Relaxed crystal structures

SmEr3S6 (P21/m), relaxed in r2SCAN:
{"group": "P2_1/m", "cell": {"a": 10.963, "b": 3.932, "c": 11.225, "beta": 108.84}, "sites": [["Sm", "2e", 0.0476, 0.25, 0.1939], ["Er", "2e", 0.1613, 0.25, 0.5858], ["Er", "2e", 0.4385, 0.25, 0.3324], ["Er", "2e", 0.6809, 0.25, 0.0023], ["S", "2e", 0.116, 0.25, 0.9632], ["S", "2e", 0.3955, 0.25, 0.56], ["S", "2e", 0.4775, 0.25, 0.1121], ["S", "2e", 0.7378, 0.25, 0.7733], ["S", "2e", 0.8044, 0.25, 0.2511], ["S", "2e", 0.9184, 0.25, 0.5949]]}

ErScS3 (Pnma), relaxed in r2SCAN:
{"group": "Pnma", "cell": {"a": 6.951, "b": 9.511, "c": 6.336}, "sites": [["Er", "4c", 0.101, 0.25, 0.958], ["Sc", "4b", 0, 0, 0.5], ["S", "4c", 0.4491, 0.25, 0.1485], ["S", "8d", 0.316, 0.0733, 0.6759]]}

CsErS2 (R-3m), relaxed in r2SCAN:
{"group": "R-3m", "cell": {"a": 4.04, "c": 24.142}, "sites": [["Cs", "3a", 0, 0, 0], ["Er", "3b", 0, 0, 0.5], ["S", "6c", 0, 0, 0.2267]]}

K3Er2IrS6 (C2/m), relaxed in r2SCAN:
{"group": "C2/m", "cell": {"a": 6.657, "b": 11.552, "c": 7.645, "beta": 107.11}, "sites": [["Ir", "2a", 0, 0, 0], ["Er", "4g", 0, 0.3341, 0], ["K", "2d", 0, 0.5, 0.5], ["K", "4h", 0, 0.1727, 0.5], ["S", "4i", 0.7601, 0, 0.1938], ["S", "8j", 0.217, 0.153, 0.1919]]}

Na3Er2IrS6 (C2/m), relaxed in r2SCAN:
{"group": "C2/m", "cell": {"a": 6.532, "b": 11.304, "c": 7.021, "beta": 108.17}, "sites": [["Ir", "2a", 0, 0, 0], ["Er", "4g", 0, 0.3336, 0], ["Na", "2d", 0, 0.5, 0.5], ["Na", "4h", 0, 0.1676, 0.5], ["S", "4i", 0.7672, 0, 0.2161], ["S", "8j", 0.2252, 0.1527, 0.2176]]}

KEr2CuS4 (Cmcm), relaxed in r2SCAN:
{"group": "Cmcm", "cell": {"a": 3.912, "b": 13.333, "c": 13.584}, "sites": [["K", "4c", 0, 0.1095, 0.25], ["Er", "8f", 0, 0.3657, 0.0631], ["Cu", "4c", 0, 0.8366, 0.25], ["S", "8f", 0, 0.263, 0.6103], ["S", "4c", 0, 0.4308, 0.25], ["S", "4a", 0, 0, 0]]}

RbErS2 (R-3m), relaxed in r2SCAN:
{"group": "R-3m", "cell": {"a": 4.018, "c": 22.937}, "sites": [["Rb", "3a", 0, 0, 0], ["Er", "3b", 0, 0, 0.5], ["S", "6c", 0, 0, 0.2302]]}

Rb3Er2SbS6 (C2/m), relaxed in r2SCAN:
{"group": "C2/m", "cell": {"a": 7.008, "b": 12.137, "c": 7.974, "beta": 107.03}, "sites": [["Sb", "2a", 0, 0, 0], ["Er", "4g", 0, 0.3332, 0], ["Rb", "2d", 0, 0.5, 0.5], ["Rb", "4h", 0, 0.1647, 0.5], ["S", "4i", 0.7256, 0, 0.1911], ["S", "8j", 0.233, 0.169, 0.1918]]}

Rb7Er6IrS14 (R-3), relaxed in r2SCAN:
{"group": "R-3", "cell": {"a": 10.468, "c": 22.89}, "sites": [["Ir", "3a", 0, 0, 0], ["Er", "18f", 0.4232, 0.2805, 0.0001], ["Rb", "3b", 0, 0, 0.5], ["Rb", "18f", 0.4284, 0.2938, 0.5006], ["S", "6c", 0, 0, 0.2689], ["S", "18f", 0.2152, 0.041, 0.0602], ["S", "18f", 0.522, 0.9067, 0.0641]]}

K3Er2RhS6 (C2/m), relaxed in r2SCAN:
{"group": "C2/m", "cell": {"a": 6.673, "b": 11.572, "c": 7.635, "beta": 107.14}, "sites": [["Rh", "2a", 0, 0, 0], ["Er", "4g", 0, 0.334, 0], ["K", "2d", 0, 0.5, 0.5], ["K", "4h", 0, 0.1718, 0.5], ["S", "4i", 0.7586, 0, 0.1937], ["S", "8j", 0.2178, 0.1536, 0.1922]]}
